Relaxed surfaces of CuZn2GaSe4 (I-42m)

Miller indices refer to the conventional cell with roughly a = 5.7 Å, c = 11.4 Å. A slab's termination, or an adsorbate's site, needn't be the most stable one. Unless it was free, the lattice is the bulk crystal's, which may come from another functional.

A (102) slab with H added as an adsorbate (4 Cu, 4 Ga, 1 H, 16 Se and 8 Zn atoms, net moment 0.7 μB), relaxed in r2SCAN with the first 16 atoms held:
33
Lattice="5.6391 0 0 0 15.8968 0 0 0 20.1464" pbc="T T F"
Se 1.451 -0.001 5.579
Se 1.399 11.913 5.593
Se 1.493 3.928 5.708
Se 1.385 7.934 5.721
Cu 2.473 9.967 6.337
Zn 2.515 13.832 6.33
Ga 2.501 1.888 6.393
Zn 2.56 6.01 6.418
Zn 0.065 3.992 7.693
Zn 0.199 11.862 7.661
Cu 0.209 15.872 7.659
Ga 0.172 8.044 7.768
Se 4.306 9.928 7.835
Se 4.343 1.934 7.888
Se 4.378 6.002 7.948
Se 4.373 13.924 7.852
Se 1.582 0 9.7
Se 1.458 3.982 9.736
Se 1.543 7.891 9.787
Se 1.514 11.915 9.808
Ga 2.973 13.877 9.875
Zn 2.951 2.081 9.996
Cu 2.95 5.892 9.953
Zn 3.007 9.922 9.98
Zn 5.4 0.027 11.253
Zn 5.311 7.786 11.332
Cu 5.321 11.864 11.308
Ga 0.152 3.984 11.837
Se 4.277 13.903 11.868
Se 4.315 2.01 11.963
Se 4.219 5.809 11.977
Se 4.348 9.868 11.96
H 1.189 3.915 12.98

A (102) slab with H added as an adsorbate (4 Cu, 4 Ga, 1 H, 16 Se and 8 Zn atoms, net moment 1 μB), relaxed in r2SCAN with the first 16 atoms held:
33
Lattice="5.6391 0 0 0 15.8968 0 0 0 20.1464" pbc="T T F"
Se 1.451 -0.001 5.579
Se 1.399 11.913 5.593
Se 1.493 3.928 5.708
Se 1.385 7.934 5.721
Cu 2.473 9.967 6.337
Zn 2.515 13.832 6.33
Ga 2.501 1.888 6.393
Zn 2.56 6.01 6.418
Zn 0.065 3.992 7.693
Zn 0.199 11.862 7.661
Cu 0.209 15.872 7.659
Ga 0.172 8.044 7.768
Se 4.306 9.928 7.835
Se 4.343 1.934 7.888
Se 4.378 6.002 7.948
Se 4.373 13.924 7.852
Se 1.526 15.808 9.707
Se 1.383 3.931 9.815
Se 1.6 7.803 9.809
Se 1.512 11.869 9.794
H 3.966 4.28 9.917
Ga 2.982 13.793 9.879
Zn 2.858 1.925 10.013
Zn 3.029 9.905 9.997
Cu 3.091 5.72 10.079
Ga 5.034 4.068 11.176
Cu 5.329 11.881 11.29
Zn 5.347 15.851 11.26
Zn 5.396 7.943 11.373
Se 4.203 13.876 11.918
Se 4.234 1.955 12.028
Se 4.29 9.919 12.02
Se 4.296 6.022 12.287

A (102) slab with H added as an adsorbate (4 Cu, 4 Ga, 1 H, 16 Se and 8 Zn atoms, net moment 0.8 μB), relaxed in r2SCAN with the first 16 atoms held:
33
Lattice="5.6391 0 0 0 15.8968 0 0 0 20.1464" pbc="T T F"
Se 1.451 -0.001 5.579
Se 1.399 11.913 5.593
Se 1.493 3.928 5.708
Se 1.385 7.934 5.721
Cu 2.473 9.967 6.337
Zn 2.515 13.832 6.33
Ga 2.501 1.888 6.393
Zn 2.56 6.01 6.418
Zn 0.065 3.992 7.693
Zn 0.199 11.862 7.661
Cu 0.209 15.872 7.659
Ga 0.172 8.044 7.768
Se 4.306 9.928 7.835
Se 4.343 1.934 7.888
Se 4.378 6.002 7.948
Se 4.373 13.924 7.852
Se 1.455 15.86 9.738
Se 1.515 3.974 9.758
Se 1.581 7.91 9.778
Se 1.518 11.956 9.811
Ga 2.986 13.978 9.892
Zn 2.913 1.871 9.988
Cu 2.992 5.922 9.973
Zn 2.999 9.98 9.978
Ga 5.31 3.985 11.269
Zn 5.361 7.897 11.288
Cu 5.314 11.968 11.319
Se 4.315 13.975 11.848
Zn 0.287 0.019 11.995
Se 4.294 2.004 11.953
Se 4.262 5.919 12.042
Se 4.368 9.923 11.951
H 1.214 0.004 13.221

A (102) slab (4 Cu, 4 Ga, 16 Se and 8 Zn atoms), relaxed in r2SCAN with the first 16 atoms held:
32
Lattice="5.6391 0 0 0 15.8968 0 0 0 20.1464" pbc="T T F"
Se 1.451 -0.001 5.579
Se 1.399 11.913 5.593
Se 1.493 3.928 5.708
Se 1.385 7.934 5.721
Cu 2.473 9.967 6.337
Zn 2.515 13.832 6.33
Ga 2.501 1.888 6.393
Zn 2.56 6.01 6.418
Zn 0.065 3.992 7.693
Zn 0.199 11.862 7.661
Cu 0.209 15.872 7.659
Ga 0.172 8.044 7.768
Se 4.306 9.928 7.835
Se 4.343 1.934 7.888
Se 4.378 6.002 7.948
Se 4.373 13.924 7.852
Se 1.561 15.845 9.698
Se 1.526 4.015 9.759
Se 1.548 7.928 9.797
Se 1.486 11.918 9.811
Ga 2.991 13.801 9.879
Zn 2.889 1.958 9.954
Cu 3.015 5.99 9.981
Zn 3.021 9.985 9.984
Zn 5.383 15.826 11.229
Ga 5.328 4.055 11.256
Zn 5.326 8.005 11.319
Cu 5.295 11.872 11.312
Se 4.321 2.015 11.939
Se 4.205 13.906 11.925
Se 4.262 5.94 12.06
Se 4.216 9.929 12.055

A (102) slab with H added as an adsorbate (4 Cu, 4 Ga, 1 H, 16 Se and 8 Zn atoms, net moment 1 μB), relaxed in HSE06+D4 with the first 16 atoms held:
33
Lattice="5.6391 0 0 0 15.8968 0 0 0 20.1464" pbc="T T F"
Se 1.451 -0.001 5.579
Se 1.399 11.913 5.593
Se 1.493 3.928 5.708
Se 1.385 7.934 5.721
Cu 2.473 9.967 6.337
Zn 2.515 13.832 6.33
Ga 2.501 1.888 6.393
Zn 2.56 6.01 6.418
Zn 0.065 3.992 7.693
Zn 0.199 11.862 7.661
Cu 0.209 15.872 7.659
Ga 0.172 8.044 7.768
Se 4.306 9.928 7.835
Se 4.343 1.934 7.888
Se 4.378 6.002 7.948
Se 4.373 13.924 7.852
Se 1.621 0.003 9.681
Se 1.441 3.97 9.726
Se 1.55 7.885 9.773
Se 1.534 11.929 9.796
Ga 2.983 13.902 9.84
Zn 2.983 9.897 9.913
Zn 2.968 2.109 9.971
Cu 2.983 5.853 9.953
Zn 5.447 0.04 11.217
Zn 5.343 7.64 11.299
Cu 5.336 11.885 11.295
Ga 0.17 3.953 11.824
Se 4.469 9.842 11.824
Se 4.295 13.919 11.83
Se 4.327 1.992 11.945
Se 4.214 5.752 12.024
H 1.226 3.873 12.958

A (102) slab (4 Cu, 4 Ga, 16 Se and 8 Zn atoms), relaxed in HSE06+D4 with the first 16 atoms held:
32
Lattice="5.6391 0 0 0 15.8968 0 0 0 20.1464" pbc="T T F"
Se 1.451 -0.001 5.579
Se 1.399 11.913 5.593
Se 1.493 3.928 5.708
Se 1.385 7.934 5.721
Cu 2.473 9.967 6.337
Zn 2.515 13.832 6.33
Ga 2.501 1.888 6.393
Zn 2.56 6.01 6.418
Zn 0.065 3.992 7.693
Zn 0.199 11.862 7.661
Cu 0.209 15.872 7.659
Ga 0.172 8.044 7.768
Se 4.306 9.928 7.835
Se 4.343 1.934 7.888
Se 4.378 6.002 7.948
Se 4.373 13.924 7.852
Se 1.531 3.996 9.732
Se 1.578 15.838 9.682
Se 1.54 7.926 9.771
Se 1.502 11.929 9.785
Zn 2.895 1.946 9.937
Ga 2.996 13.802 9.851
Cu 3.008 5.98 9.975
Zn 3.011 9.982 9.961
Ga 5.343 4.05 11.221
Zn 5.397 15.821 11.204
Zn 5.334 8.01 11.305
Cu 5.314 11.866 11.306
Se 4.335 2.022 11.91
Se 4.187 13.92 11.895
Se 4.286 5.921 12.048
Se 4.192 9.914 12.036
